Relaxed surfaces of SrAg4Au (P-6m2)

Miller indices refer to the conventional cell with roughly a = 5.6 Å, c = 4.5 Å. A slab's termination, or an adsorbate's site, needn't be the most stable one. Unless it was free, the lattice is the bulk crystal's, which may come from another functional.

A (10-10) slab (12 Ag, 3 Au and 3 Sr atoms), relaxed in PBEsol with the first 6 atoms held:
18
Lattice="4.5728 0 0 0 5.6099 0 0 0 28.3595" pbc="T T F"
Ag 0 0 12.558
Ag 2.286 1.399 13.366
Ag 2.286 4.211 13.366
Au 0 2.805 14.178
Sr 0 0 15.797
Ag 2.286 2.805 15.801
Ag 0 2.805 7.88
Ag 2.286 1.431 8.55
Ag 2.286 4.179 8.55
Au 0 0 9.227
Ag 2.286 0 10.941
Sr 0 2.805 10.931
Ag 0 2.805 17.395
Ag 2.286 1.42 18.265
Ag 2.286 4.19 18.265
Au 0 0 19.067
Sr 0 2.805 20.561
Ag 2.286 0 20.676

A (10-10) slab (12 Ag, 3 Au and 3 Sr atoms), relaxed in PBEsol with the first 6 atoms held:
18
Lattice="4.5728 0 0 0 5.6099 0 0 0 28.3554" pbc="T T F"
Ag 2.286 0 12.562
Sr 0 2.805 12.558
Ag 0 0 14.178
Ag 2.286 1.399 14.985
Ag 2.286 4.211 14.985
Au 0 2.805 15.797
Ag 2.286 2.805 7.681
Sr 0 0 7.803
Ag 0 2.805 9.29
Ag 2.286 1.391 10.084
Ag 2.286 4.219 10.084
Au 0 0 10.962
Sr 0 0 17.371
Ag 2.286 2.805 17.439
Ag 0 2.805 19.2
Ag 2.286 1.387 19.837
Ag 2.286 4.222 19.837
Au 0 0 20.317

A (11-21) slab (40 Ag, 10 Au and 10 Sr atoms), relaxed in PBEsol with the first 14 atoms held:
60
Lattice="7.2375 0 0 -1.4302 14.4042 0 0 0 27.3548" pbc="T T F"
Ag 5.424 1.648 12.482
Ag 4.709 8.85 12.482
Ag 3.244 0.337 13.68
Ag 0.715 1.537 13.677
Sr 2.889 3.938 13.677
Ag 6.508 3.935 13.674
Au 5.063 6.339 13.677
Ag 2.529 7.539 13.68
Ag 0 8.739 13.677
Sr 2.174 11.14 13.677
Ag 5.793 11.137 13.674
Au 4.348 13.541 13.677
Ag 0.36 6.234 14.873
Ag -0.355 13.436 14.873
Ag -1.124 14.117 8.012
Ag 1.397 1.999 8.914
Sr 5.196 1.974 8.941
Ag 2.04 6.703 8.895
Ag 3.964 12.799 8.928
Ag 1.441 14.014 8.919
Au 0.006 4.536 9.017
Ag 4.775 5.657 8.956
Ag 0.65 9.079 8.962
Sr 4.372 9.115 8.972
Au -0.796 11.559 8.963
Ag 1.786 11.464 10.037
Ag 2.581 4.257 10.052
Au 2.937 1.78 11.261
Ag 0.395 2.979 11.321
Ag 5.067 4.158 11.3
Sr 0.002 6.59 11.325
Ag 3.596 6.567 11.271
Au 2.196 8.998 11.288
Ag -0.363 10.152 11.31
Ag 4.31 11.334 11.289
Ag 2.875 13.741 11.293
Sr -0.737 13.779 11.254
Ag 2.152 1.321 16.047
Sr 5.798 1.311 16.031
Ag 1.463 8.553 16.032
Au 0.731 3.751 16.065
Ag 5.404 4.873 16.073
Ag 2.875 6.114 16.074
Sr 5.108 8.524 16.101
Au 0.057 10.975 16.083
Ag 4.725 12.112 16.074
Ag 2.178 13.299 16.052
Ag 3.203 3.623 17.301
Ag 2.568 10.827 17.326
Au 3.714 1.109 18.356
Ag 0.994 2.228 18.395
Ag 4.378 5.862 18.442
Sr 0.628 5.95 18.413
Au 2.924 8.227 18.359
Ag 0.381 9.468 18.432
Sr 0.013 13.205 18.383
Ag 3.709 13.211 18.39
Ag 5.706 3.31 18.454
Ag 5.106 10.731 18.471
Ag 5.468 8.155 19.345

A (0001) slab (12 Ag, 3 Au and 3 Sr atoms), relaxed in PBEsol with the first 6 atoms held:
18
Lattice="5.6099 0 0 -2.8049 4.8583 0 0 0 26.8321" pbc="T T F"
Ag -1.399 2.431 12.273
Ag 1.399 2.431 12.273
Ag 0 4.854 12.273
Sr 0 0 14.559
Au 2.805 1.619 14.559
Ag 0 3.239 14.559
Ag -1.398 2.432 7.742
Ag 1.398 2.432 7.742
Ag 0 4.853 7.742
Sr 0 0 9.847
Au 2.805 1.619 9.997
Ag 0 3.239 10.007
Ag -1.397 2.432 16.844
Ag 1.397 2.432 16.844
Ag 0 4.852 16.844
Sr 0 0 19.036
Au 2.805 1.619 19.148
Ag 0 3.239 19.152

A (20-21) slab (40 Ag, 10 Au and 10 Sr atoms), relaxed in PBEsol with the first 18 atoms held:
60
Lattice="10.7291 0 0 -2.9332 10.8295 0 0 0 26.1262" pbc="T T F"
Ag 2.431 3.565 11.275
Ag 0.965 8.979 11.275
Sr 7.796 2.112 11.99
Sr 6.329 7.526 11.99
Au 2.431 0.659 12.706
Au 0.965 6.073 12.706
Ag 4.38 2.643 13.061
Ag 3.649 5.344 13.061
Ag 9.01 5.346 13.067
Ag 2.914 8.058 13.061
Ag 2.182 10.758 13.061
Ag 7.543 10.761 13.067
Ag 6.329 4.62 13.421
Ag 4.863 10.035 13.421
Sr 0.965 3.167 14.136
Sr -0.502 8.582 14.136
Au 6.329 1.714 14.851
Au 4.863 7.129 14.851
Sr 7.762 10.82 7.99
Au 3.782 3.931 8.609
Au 2.356 9.365 8.576
Ag 1.226 3.081 8.772
Ag 5.112 8.612 8.847
Ag -0.292 8.792 8.775
Ag 7.298 0.565 8.851
Ag 6.497 3.171 8.851
Ag 5.734 5.96 8.852
Ag 9.18 2.618 9.147
Ag 7.784 7.792 9.137
Sr 3.931 1.062 9.811
Sr 2.422 6.478 9.777
Au 7.851 5.035 10.463
Au 6.294 10.422 10.634
Ag 0.449 1.587 10.923
Ag -0.229 4.296 10.915
Ag -0.963 7.006 10.911
Ag -1.74 9.686 10.921
Ag 5.164 4.31 10.977
Ag 3.654 9.702 10.966
Ag 3.652 0.988 15.188
Ag 9.028 0.988 15.184
Ag 8.264 3.687 15.211
Ag 2.119 6.383 15.184
Ag 7.524 6.4 15.21
Ag 6.826 9.121 15.187
Ag 1 0.273 15.497
Ag -0.606 5.647 15.755
Sr 3.364 9.627 16.25
Sr 4.865 4.222 16.273
Au -0.434 2.791 16.924
Au -1.901 8.191 16.92
Ag 7.599 1.899 17.349
Ag 2.207 2.069 17.295
Ag 1.529 4.717 17.285
Ag 0.758 7.522 17.289
Ag 0.005 10.15 17.295
Ag 6.05 7.615 17.351
Ag 4.933 1.319 17.608
Ag 3.461 6.761 17.582
Sr 7.299 10.692 18.174

A (11-20) slab (20 Ag, 5 Au and 5 Sr atoms), relaxed in PBEsol:
30
Lattice="4.5728 0 0 0 9.7166 0 0 0 29.4176" pbc="T T F"
Ag 2.286 7.458 7.829
Ag 0 6.386 9.031
Ag 2.286 4.842 9.116
Sr 0 9.688 9.146
Au 0 3.351 9.328
Ag 2.286 2.352 10.422
Ag 2.286 7.261 10.506
Ag 0 1.607 11.88
Au 0 8.096 11.922
Ag 2.286 9.706 11.889
Sr 0 4.87 11.954
Ag 2.286 2.414 13.291
Ag 2.286 7.272 13.309
Sr 0 0.016 14.709
Au 0 3.211 14.709
Ag 2.286 4.846 14.709
Ag 0 6.507 14.709
Ag 2.286 2.414 16.127
Ag 2.286 7.272 16.108
Ag 0 1.607 17.538
Sr 0 4.87 17.464
Au 0 8.096 17.496
Ag 2.286 9.706 17.529
Ag 2.286 7.261 18.912
Ag 2.286 2.352 18.996
Au 0 3.351 20.089
Ag 2.286 4.842 20.302
Sr 0 9.688 20.271
Ag 0 6.386 20.386
Ag 2.286 7.458 21.588

A (10-11) slab (40 Ag, 10 Au and 10 Sr atoms), relaxed in PBEsol with the first 32 atoms held:
60
Lattice="7.2375 0 0 2.8892 10.3429 0 0 0 32.0491" pbc="T T F"
Au 0.715 0.301 12.14
Au 5.778 5.472 12.14
Ag 2.16 2.433 13.248
Sr 5.778 2.429 13.25
Ag 8.313 5.012 13.248
Sr 3.604 7.601 13.25
Ag 7.223 7.605 13.248
Ag 6.139 10.184 13.248
Ag 3.604 4.558 14.36
Ag 8.668 9.729 14.36
Ag 1.07 0.45 14.917
Ag 6.133 5.621 14.917
Au 3.604 1.515 15.47
Au 8.668 6.687 15.47
Ag 6.139 1.056 16.578
Sr 1.43 3.644 16.58
Ag 5.049 3.648 16.578
Ag 3.965 6.227 16.578
Ag 2.875 8.819 16.578
Sr 6.494 8.815 16.58
Ag 1.43 0.601 17.689
Ag 6.494 5.773 17.689
Ag 3.959 1.664 18.247
Ag 9.023 6.836 18.247
Au 6.494 2.73 18.799
Au 4.319 7.901 18.799
Ag 1.79 2.27 19.908
Sr 4.319 4.859 19.909
Ag 7.938 4.862 19.908
Ag 6.854 7.442 19.908
Ag 5.764 10.034 19.908
Sr 9.383 10.03 19.909
Ag 2.796 7.255 7.879
Ag 5.444 8.359 8.31
Ag 7.653 3.234 8.388
Au 2.789 4.44 8.821
Au 7.952 9.206 8.86
Sr 2.943 1.256 9.749
Ag 6.43 1.201 9.861
Ag 5.362 3.75 9.898
Ag 3.266 9.011 9.917
Sr 7.879 6.329 9.991
Ag 4.354 6.405 9.965
Ag 5.777 8.575 11.042
Ag 7.917 3.264 11.074
Ag 3.246 4.386 11.595
Ag 8.323 9.604 11.607
Ag 4.357 1.832 20.966
Ag 2.132 6.99 21.031
Ag 4.665 8.06 21.529
Ag 6.924 2.894 21.624
Au 2.215 4.009 22.118
Au 7.194 9.057 22.248
Ag 5.801 0.872 23.092
Sr 2.046 0.956 23.053
Ag 4.722 3.529 23.11
Sr 7.163 5.94 23.114
Ag 3.689 6.068 23.201
Ag 2.542 8.713 23.198
Ag 5.162 8.26 24.169

A (30-31) slab (28 Ag, 7 Au and 7 Sr atoms), relaxed in PBEsol with the first 18 atoms held:
42
Lattice="5.6099 0 0 2.8049 14.5533 0 0 0 25.3186" pbc="T T F"
Ag 2.805 10.775 10.753
Au 5.61 3.229 11.512
Ag 1.406 5.656 11.511
Ag 4.204 5.656 11.511
Ag 2.805 8.08 11.512
Sr 5.61 12.932 11.512
Ag 5.61 0.532 12.28
Sr 2.805 2.689 13.039
Au 5.61 7.54 13.039
Ag 4.204 9.966 13.037
Ag 7.016 9.966 13.037
Ag 2.805 12.391 13.039
Ag 5.61 4.843 13.806
Ag 5.61 2.148 14.566
Sr 2.805 6.999 14.566
Au 5.61 11.85 14.566
Ag 4.204 14.277 14.564
Ag 7.016 14.277 14.564
Ag 2.805 2.184 7.784
Sr 5.61 4.229 8.546
Ag 4.254 11.521 8.548
Ag 6.966 11.521 8.548
Ag 5.61 13.946 8.541
Au 2.805 9.066 8.618
Ag 2.805 6.434 9.187
Sr 5.61 8.658 9.947
Au 2.805 13.484 9.928
Ag 1.408 1.332 9.999
Ag 4.202 1.332 9.999
Ag 2.805 3.783 9.987
Ag 5.61 9.099 15.308
Sr 2.805 11.253 16.048
Au 2.805 1.601 16.095
Ag 1.418 3.977 16.124
Ag 4.191 3.977 16.124
Ag 5.61 6.361 16.293
Ag 5.61 13.481 16.881
Au 2.805 6.043 17.334
Sr 5.61 0.984 17.43
Ag 4.168 8.43 17.537
Ag 7.052 8.43 17.537
Ag 5.61 10.836 17.488

A (21-31) slab (28 Ag, 7 Au and 7 Sr atoms), relaxed in PBEsol with the first 14 atoms held:
42
Lattice="7.2375 0 0 -3.6332 10.1056 0 0 0 26.7636" pbc="T T F"
Ag 5.424 2.716 11.389
Au 2.889 1.551 11.676
Ag 3.244 4.274 12.243
Ag -2.189 9.322 12.248
Sr 1.43 9.324 12.244
Ag 3.604 6.991 12.812
Ag 1.075 5.824 13.093
Au -1.459 4.659 13.38
Sr 0.715 2.326 13.948
Ag -1.104 7.382 13.947
Ag 4.334 2.324 13.952
Ag -0.744 10.099 14.516
Ag 3.965 8.932 14.797
Au 1.43 7.767 15.084
Ag -1.447 7.548 7.936
Ag 3.28 6.495 8.097
Au 0.603 5.474 8.422
Ag -0.814 3.224 8.883
Sr 2.902 3.19 8.912
Ag 1.084 8.178 8.865
Ag 5.138 0.743 9.406
Ag -1.03 9.716 9.669
Au 3.632 8.617 9.893
Ag 0.398 1.196 10.497
Sr -1.482 6.23 10.635
Ag 2.192 6.25 10.579
Ag 0.721 3.887 11.123
Ag 5.411 0.371 15.666
Ag 0.019 5.431 15.658
Sr 3.637 5.484 15.675
Ag 5.803 3.109 16.168
Ag 3.254 1.93 16.47
Au 0.711 0.766 16.779
Ag 1.068 3.47 17.402
Sr -0.82 8.519 17.391
Ag 2.834 8.568 17.41
Ag 1.468 6.184 17.933
Ag -1.088 5.058 18.171
Au 3.659 3.896 18.402
Ag 4.022 6.589 18.796
Sr 5.776 1.55 18.887
Ag 2.294 1.475 18.971

A (21-30) slab (24 Ag, 6 Au and 6 Sr atoms), relaxed in PBEsol with the first 13 atoms held:
36
Lattice="4.5728 0 0 0 14.8423 0 0 0 27.3288" pbc="T T F"
Au 0 13.782 11.675
Ag 2.286 3.178 12.284
Sr 0 10.602 12.287
Ag 0 7.421 12.899
Ag 2.286 5.835 13.204
Ag 2.286 13.251 13.209
Au 0 4.241 13.511
Sr 0 1.06 14.123
Ag 2.286 8.479 14.12
Ag 0 12.722 14.735
Ag 2.286 3.709 15.045
Ag 2.286 11.136 15.04
Au 0 9.541 15.347
Ag 2.286 12.39 7.788
Sr 0 14.768 8.732
Ag 0 11.535 9.161
Ag 2.286 2.66 9.543
Ag 2.286 10.039 9.533
Au 0 8.607 10.026
Sr 0 5.323 10.497
Ag 2.286 12.687 10.453
Ag 0 2.139 11.048
Ag 2.286 0.525 11.333
Ag 2.286 7.854 11.309
Sr 0 6.349 15.885
Ag 2.286 13.721 16.036
Ag 0 3.114 16.733
Ag 2.286 1.554 16.833
Ag 2.286 9.006 16.87
Au 0 0.04 16.955
Sr 0 11.637 17.742
Ag 2.286 4.237 17.793
Ag 0 8.424 18.44
Au 0 5.416 18.672
Ag 2.286 6.893 18.69
Ag 2.286 9.698 19.46
